Relaxed structures: RbCo3O6

Biaxial strain was applied to RbCo3O6 in the (010) plane. Positive strain is tensile. Indices refer to the conventional cell of the ordered crystal (C2/m). The atoms and the rest of the lattice relaxed, so that the only stress is the imposed one.

RbCo3O6 (C2/m), -2% biaxial strain in the (010) plane, spin-polarized, relaxed in PBEsol (VASP):
{"group": "C2/m", "cell": {"a": 4.741, "b": 8.451, "c": 6.619, "beta": 103.66}, "sites": [["Co", "2d", 0, 0.5, 0.5], ["Co", "4h", 0, 0.1671, 0.5], ["O", "4i", 0.2134, 0, 0.6465], ["O", "8j", 0.2125, 0.333, 0.6477], ["Rb", "2a", 0, 0, 0]]}

RbCo3O6 (C2/m), -1% biaxial strain in the (010) plane, spin-polarized, relaxed in PBEsol (VASP):
{"group": "C2/m", "cell": {"a": 4.789, "b": 8.414, "c": 6.687, "beta": 103.66}, "sites": [["Co", "2d", 0, 0.5, 0.5], ["Co", "4h", 0, 0.1671, 0.5], ["O", "4i", 0.2137, 0, 0.6448], ["O", "8j", 0.2133, 0.3332, 0.6459], ["Rb", "2a", 0, 0, 0]]}

RbCo3O6 (C2/m), +1% biaxial strain in the (010) plane, spin-polarized, relaxed in PBEsol (VASP):
{"group": "C2/m", "cell": {"a": 4.886, "b": 8.343, "c": 6.822, "beta": 103.66}, "sites": [["Co", "2d", 0, 0.5, 0.5], ["Co", "4h", 0, 0.1672, 0.5], ["O", "4i", 0.2141, 0, 0.6412], ["O", "8j", 0.2148, 0.3334, 0.6423], ["Rb", "2a", 0, 0, 0]]}

RbCo3O6 (C2/m), +2% biaxial strain in the (010) plane, spin-polarized, relaxed in PBEsol (VASP):
{"group": "C2/m", "cell": {"a": 4.934, "b": 8.309, "c": 6.889, "beta": 103.66}, "sites": [["Co", "2d", 0, 0.5, 0.5], ["Co", "4h", 0, 0.1673, 0.5], ["O", "4i", 0.214, 0, 0.6394], ["O", "8j", 0.2154, 0.3335, 0.6407], ["Rb", "2a", 0, 0, 0]]}

RbCo3O6 (C2/m), +2% biaxial strain in the (010) plane, other dimensions held, spin-polarized, relaxed in PBEsol (VASP):
{"group": "C2/m", "cell": {"a": 4.934, "b": 8.378, "c": 6.889, "beta": 103.66}, "sites": [["Co", "2d", 0, 0.5, 0.5], ["Co", "4h", 0, 0.1673, 0.5], ["O", "4i", 0.2131, 0, 0.6386], ["O", "8j", 0.2144, 0.3336, 0.6398], ["Rb", "2a", 0, 0, 0]]}
